Relaxed point defects in HfTiPd6 (P63/mmc)

Each is one defect in a periodic cell, named by the atoms that it adds and removes. Nearby atoms may have rearranged, and its site needn't be the most stable one. Unless it was free, the lattice is the bulk crystal's, which may come from another functional.

One interstitial Be atom (BeHf8Pd48Ti8), relaxed in r2SCAN with the lattice free:
65
Lattice="0 0 -9.1926 -5.5779 -9.6613 0 -5.5779 9.6613 0" pbc="T T T"
Pd -5.576 -4.733 -9.103
Pd -9.672 2.362 -9.103
Pd -1.48 2.362 -9.103
Pd -6.969 -4.002 -6.89
Pd -4.183 -4.002 -6.89
Ti -8.359 -1.609 -6.898
Pd -5.576 -1.634 -6.907
Ti -2.793 -1.609 -6.898
Pd -9.736 0.79 -6.89
Pd -6.989 0.813 -6.907
Pd -4.164 0.813 -6.907
Pd -1.417 0.79 -6.89
Pd -8.343 3.203 -6.89
Ti -5.576 3.211 -6.898
Pd -2.81 3.203 -6.89
Pd -6.944 5.648 -6.923
Pd -4.208 5.648 -6.923
Pd -5.576 8.017 -6.923
Ti -5.576 -6.444 -6.831
Hf -8.335 4.845 -4.658
Hf -2.818 4.845 -4.658
Hf -5.576 9.623 -4.658
Pd -5.576 -4.833 -4.628
Pd -9.759 -2.418 -4.622
Pd -6.969 -2.418 -4.601
Pd -4.183 -2.418 -4.601
Pd -8.365 -0.001 -4.601
Hf -5.576 -0.003 -4.615
Pd -2.788 -0.001 -4.601
Pd -9.759 2.412 -4.628
Pd -6.972 2.411 -4.601
Pd -4.181 2.411 -4.601
Pd -1.393 2.412 -4.628
Pd -5.576 4.827 -4.622
Pd -6.972 7.244 -4.622
Pd -5.576 -8.122 -2.394
Pd -7.03 -5.604 -2.394
Pd -4.123 -5.604 -2.394
Pd -8.372 -3.195 -2.314
Ti -5.576 -3.165 -2.321
Pd -2.78 -3.195 -2.314
Pd -9.739 -0.828 -2.314
Pd -6.989 -0.818 -2.31
Pd -4.163 -0.818 -2.31
Pd -1.413 -0.828 -2.314
Ti -8.315 1.578 -2.321
Pd -5.576 1.629 -2.31
Ti -2.838 1.578 -2.321
Pd -6.943 4.015 -2.314
Pd -4.21 4.015 -2.314
Ti -5.576 6.438 -2.31
Be -5.576 -6.444 -1.112
Pd -6.981 -2.408 -0.013
Pd -4.171 -2.408 -0.013
Pd -8.362 -0.017 -0.013
Hf -5.576 -0.003 -0.007
Pd -2.791 -0.017 -0.013
Pd -6.957 2.417 -0.013
Pd -4.196 2.417 -0.013
Hf -8.338 4.844 -0.012
Pd -5.576 4.829 -0.018
Hf -2.814 4.844 -0.012
Pd -6.97 7.243 -0.018
Pd -4.183 7.243 -0.018
Hf -5.576 9.627 -0.012
